Relaxed structures: K0.5Na0.5TaO3/Ba0.5Ca0.5TiO3 on Ba0.5Ca0.5TiO3(001)

Each layer is strained to the substrate's lattice, and an alloy is one ordered cell. In a superlattice, the layers' middles were held while the interfaces relaxed.

Bulk K0.5Na0.5TaO3, strained in its (001) plane, started from a⁻a⁻c⁺ tilts (K0.5Na0.5TaO3), relaxed in r2SCAN:
{"group": "P2_1/m", "cell": {"a": 5.525, "b": 7.961, "c": 5.525, "beta": 90.0}, "sites": [["K", "2e", 0.4964, 0.25, 0.0037], ["Na", "2e", 0.0047, 0.75, 0.4952], ["O", "2e", 0.0139, 0.75, 0.0214], ["O", "2e", 0.4781, 0.75, 0.4866], ["O", "4f", 0.2253, 0.0179, 0.2747], ["O", "4f", 0.2699, 0.0003, 0.7699], ["Ta", "2a", 0, 0, 0], ["Ta", "2d", 0.5, 0, 0.5]]}

Bulk K0.5Na0.5TaO3, strained in its (001) plane, started from a⁻a⁻c⁻ tilts (K0.5Na0.5TaO3), relaxed in r2SCAN:
{"group": "P4_2/mcm", "cell": {"a": 5.525, "c": 7.978}, "sites": [["K", "2d", 0.5, 0.5, 0.25], ["Na", "2b", 0, 0, 0.25], ["O", "4e", 0, 0.5, 0.25], ["O", "4i", 0.2728, 0.2728, 0], ["O", "4j", 0.2222, 0.2222, 0.5], ["Ta", "4f", 0, 0.5, 0]]}

A superlattice of the two layers (5 Ba, 6 Ca, 7 K, 6 Na, 72 O, 13 Ta and 11 Ti atoms), relaxed in r2SCAN:
120
Lattice="5.525 0 0 0 5.525 0 0 -0.0001 47.5142" pbc="T T T"
O 4.115 1.353 0.033
O 1.398 4.197 0.014
O 4.22 4.084 0.136
O 0.06 0.147 1.98
Ca 0.055 2.621 2.029
O 2.626 2.715 1.966
Ba 2.775 5.502 1.976
O 4.21 4.099 3.803
O 4.151 1.419 3.921
O 1.387 4.166 3.936
Ti 5.524 5.448 3.901
Ti 2.763 2.712 3.952
O 1.317 1.484 4.063
Ba 2.75 -0.001 5.89
Ca 5.471 2.733 5.915
O 2.92 2.837 5.894
O 5.449 5.417 5.896
O 1.302 1.461 7.691
Ti 0 0 7.849
O 4.135 1.372 7.85
Ti 2.763 2.763 7.849
O 1.39 4.153 7.849
O 4.223 4.064 8.007
O 0.081 0.159 9.812
Ca 0.047 2.716 9.812
O 2.603 2.682 9.812
Ba 2.776 5.511 9.812
O 4.223 4.064 11.616
Ti 0 0 11.774
O 4.135 1.372 11.774
Ti 2.763 2.763 11.774
O 1.39 4.153 11.774
O 1.302 1.461 11.932
Ba 2.749 0.014 13.736
O 2.922 2.843 13.736
Ca 5.478 2.809 13.736
O 5.444 5.366 13.736
O 1.354 1.45 15.565
O 4.19 1.396 15.69
Ti 2.683 2.761 15.697
O 1.414 4.149 15.711
Ti 5.46 5.515 15.707
O 4.241 4.09 15.846
O 0.063 0.162 17.669
O 2.756 2.69 17.671
Ca 5.327 2.689 17.652
Ba 2.73 5.513 17.693
O 4.252 4.087 19.495
Ti 5.448 0.009 19.623
O 4.218 1.42 19.648
Ti 2.651 2.764 19.633
O 1.387 4.119 19.628
O 1.354 1.447 19.759
Ca 5.393 2.833 21.345
K 2.734 0.022 21.51
O 2.941 2.84 21.61
O 5.471 5.364 21.611
O 1.183 1.591 23.406
O 3.991 1.199 23.569
Ta 2.759 2.771 23.564
O 1.581 4.315 23.582
Ta 5.516 5.517 23.563
O 4.396 3.901 23.664
O 0.05 0.065 25.569
Na 0.007 2.741 25.587
O 2.714 2.715 25.568
K 2.777 5.517 25.587
O 4.036 4.256 27.529
Ta 0.009 0.001 27.563
O 1.512 1.255 27.603
O 4.297 1.528 27.57
Ta 2.765 2.756 27.564
O 1.24 3.995 27.563
Na 0.001 2.764 29.563
O 2.774 2.772 29.562
K 2.77 5.519 29.561
O 5.52 5.514 29.562
Ta 0 0 31.558
O 4.018 1.255 31.558
O 1.228 1.535 31.558
Ta 2.763 2.762 31.558
O 4.297 3.99 31.558
O 1.507 4.27 31.558
O 0 0 33.553
K 2.762 0 33.553
Na 0 2.762 33.553
O 2.763 2.762 33.553
Ta 0 0 35.547
O 1.507 1.255 35.547
O 4.297 1.535 35.547
Ta 2.763 2.762 35.547
O 1.228 3.99 35.547
O 4.018 4.27 35.547
O 0 0 37.542
K 2.763 0 37.542
Na 0 2.762 37.542
O 2.762 2.762 37.542
Ta 0 0.002 39.549
O 4.015 1.258 39.535
O 1.225 1.539 39.525
Ta 2.761 2.763 39.518
O 4.294 3.991 39.544
O 1.507 4.27 39.533
O 0.011 0.014 41.529
K 2.76 0.003 41.527
Na 0.006 2.76 41.528
O 2.745 2.753 41.523
O 4.297 1.538 43.516
Ta 2.768 2.764 43.485
O 1.226 3.987 43.521
O 4.009 4.277 43.492
O 1.508 1.257 43.556
Ta 0.001 5.52 43.551
K 2.766 0 45.543
O 2.804 2.797 45.503
O 5.49 5.492 45.519
Na 0.02 2.736 45.551
Ta 2.777 2.745 47.446
Ti 0.025 5.501 47.44
O 1.289 1.458 47.474
